Relaxed structures: monolayer WSi2N4 on AuAl2(111)

The learned potential PET-MAD placed the sheet on the contact. DFT then relaxed the sheet and the contact's outer planes.

The sheet on a slab of the contact (Al24Au12N36Si18W9), relaxed in r2SCAN+rVV10:
99
Lattice="8.6756 0 0 -4.3378 7.5133 0 0 0 31.8283" pbc="T T F"
Al 0 2.504 6.867
Al 4.338 2.504 6.867
Al -2.169 6.261 6.867
Al 2.169 6.261 6.867
Au 0 0 7.447
Au 4.338 0 7.447
Au -2.169 3.757 7.447
Au 2.169 3.757 7.447
Al 2.169 1.252 8.133
Al 6.507 1.252 8.133
Al 0 5.009 8.133
Al 4.338 5.009 8.133
Al 0 0 10.019
Al 4.338 0 10.019
Al -2.169 3.757 10.019
Al 2.169 3.757 10.019
Au 2.169 1.252 10.782
Au 6.507 1.252 10.782
Au 0 5.009 10.782
Au 4.338 5.009 10.782
Al 0 2.504 11.527
Al 4.338 2.504 11.527
Al -2.169 6.261 11.527
Al 2.169 6.261 11.527
Al 2.163 1.256 13.429
Al 6.511 1.256 13.429
Al -0.001 5.004 13.429
Al 4.337 5.009 13.425
Au -0.001 2.505 14.114
Au 4.337 2.506 14.104
Au -2.171 6.261 14.104
Au 2.169 6.261 14.104
Al 4.337 0.001 14.63
Al 2.174 3.76 14.673
Al 6.5 3.76 14.673
Al 4.337 7.507 14.672
N 1.448 1.673 17.937
N 4.339 1.67 17.948
N 7.229 1.673 17.937
N 0.001 4.18 17.937
N 2.889 4.176 17.925
N 5.788 4.177 17.925
N -1.442 6.685 17.948
N 1.443 6.685 17.947
N 4.338 6.687 17.925
Si 1.45 0.006 18.427
Si 4.339 0.005 18.442
Si 7.227 0.006 18.427
Si 0.001 2.509 18.42
Si 2.893 2.505 18.427
Si 5.784 2.506 18.427
Si -1.442 5.016 18.427
Si 1.444 5.016 18.427
Si 4.339 5.013 18.415
N 1.445 0.005 20.161
N 4.338 0.005 20.17
N 7.231 0.005 20.161
N 0.001 2.509 20.158
N 2.892 2.51 20.161
N 5.785 2.51 20.161
N -1.446 5.012 20.161
N 1.447 5.012 20.161
N 4.338 5.013 20.151
W 0.001 0.84 21.411
W 2.892 0.84 21.413
W 5.785 0.84 21.413
W -1.445 3.344 21.411
W 1.446 3.344 21.411
W 4.338 3.345 21.409
W -2.892 5.848 21.409
W 0.001 5.847 21.413
W 2.893 5.848 21.409
N 1.446 0.004 22.662
N 4.339 0.005 22.664
N 7.231 0.004 22.662
N 0.001 2.509 22.662
N 2.893 2.51 22.662
N 5.784 2.51 22.662
N -1.446 5.013 22.662
N 1.448 5.013 22.662
N 4.338 5.014 22.66
Si 1.447 0.005 24.396
Si 4.339 0.005 24.398
Si 7.23 0.005 24.396
Si 0.001 2.509 24.395
Si 2.893 2.509 24.396
Si 5.784 2.509 24.396
Si -1.445 5.014 24.396
Si 1.447 5.014 24.396
Si 4.339 5.014 24.395
N 1.447 1.674 24.889
N 4.339 1.675 24.89
N 7.23 1.674 24.889
N 0.001 4.179 24.889
N 2.893 4.179 24.889
N 5.784 4.179 24.889
N -1.445 6.683 24.89
N 1.447 6.683 24.89
N 4.339 6.683 24.889

The sheet on a slab of the contact (Al32Au16N36Si18W9), relaxed in r2SCAN+rVV10:
111
Lattice="8.6756 0 0 -4.3378 7.5133 0 0 0 35.2489" pbc="T T F"
Al 2.169 1.252 6.693
Al 6.507 1.252 6.693
Al 0 5.009 6.693
Al 4.338 5.009 6.693
Au 0 2.504 7.331
Au 4.338 2.504 7.331
Au -2.169 6.261 7.331
Au 2.169 6.261 7.331
Al 0 0 8.103
Al 4.338 0 8.103
Al -2.169 3.757 8.103
Al 2.169 3.757 8.103
Al 0 2.504 9.911
Al 4.338 2.504 9.911
Al -2.169 6.261 9.911
Al 2.169 6.261 9.911
Au 0 0 10.73
Au 4.338 0 10.73
Au -2.169 3.757 10.73
Au 2.169 3.757 10.73
Al 2.169 1.252 11.512
Al 6.507 1.252 11.512
Al 0 5.009 11.512
Al 4.338 5.009 11.512
Al 0 0 13.33
Al 4.338 0 13.33
Al -2.169 3.757 13.33
Al 2.169 3.757 13.33
Au 2.169 1.252 14.118
Au 6.507 1.252 14.118
Au 0 5.009 14.118
Au 4.338 5.009 14.118
Al 0 2.504 14.925
Al 4.338 2.504 14.925
Al -2.169 6.261 14.925
Al 2.169 6.261 14.925
Al 2.166 1.256 16.748
Al 6.511 1.256 16.749
Al 0.001 5.006 16.749
Al 4.339 5.011 16.748
Au 0.001 2.507 17.514
Au 4.339 2.508 17.506
Au -2.169 6.262 17.506
Au 2.171 6.262 17.506
Al 4.339 0.002 18.094
Al 2.175 3.762 18.128
Al 6.502 3.762 18.13
Al 4.339 7.51 18.129
N 1.443 1.669 21.441
N 7.224 1.669 21.441
N -0.004 4.176 21.441
N 2.885 4.172 21.433
N 5.782 4.172 21.432
N 4.333 6.681 21.433
N 4.333 1.666 21.451
N -1.447 6.68 21.451
N 1.438 6.68 21.451
Si 1.444 0.001 21.933
Si 4.333 0 21.945
Si 7.222 0.001 21.933
Si -0.004 2.504 21.926
Si 2.888 2.501 21.933
Si 5.779 2.501 21.933
Si -1.448 5.011 21.933
Si 1.439 5.011 21.933
Si 4.333 5.009 21.924
N 1.44 0 23.666
N 4.333 0 23.674
N 7.226 0 23.666
N -0.005 2.504 23.663
N 2.887 2.505 23.666
N 5.78 2.505 23.666
N -1.451 5.008 23.666
N 1.442 5.008 23.666
N 4.333 5.009 23.659
W -0.004 0.835 24.916
W 2.887 0.835 24.919
W 5.78 0.835 24.919
W -1.45 3.339 24.916
W 1.441 3.339 24.916
W 4.333 3.34 24.915
W -2.897 5.844 24.915
W -0.005 5.843 24.919
W 2.888 5.844 24.915
N 1.441 0 26.168
N 4.333 0 26.169
N 7.226 0 26.168
N -0.004 2.505 26.167
N 2.888 2.506 26.168
N 5.779 2.505 26.168
N -1.451 5.009 26.168
N 1.442 5.009 26.168
N 4.333 5.009 26.166
Si 1.441 0 27.902
Si 4.333 0 27.903
Si 7.225 0 27.902
Si -0.004 2.505 27.901
Si 2.887 2.505 27.902
Si 5.779 2.505 27.902
Si -1.451 5.009 27.902
Si 1.442 5.009 27.902
Si 4.333 5.009 27.901
N 1.441 1.67 28.395
N 4.333 1.67 28.396
N 7.225 1.67 28.395
N -0.004 4.174 28.395
N 2.888 4.175 28.395
N 5.779 4.175 28.395
N -1.451 6.679 28.396
N 1.442 6.679 28.396
N 4.333 6.678 28.395
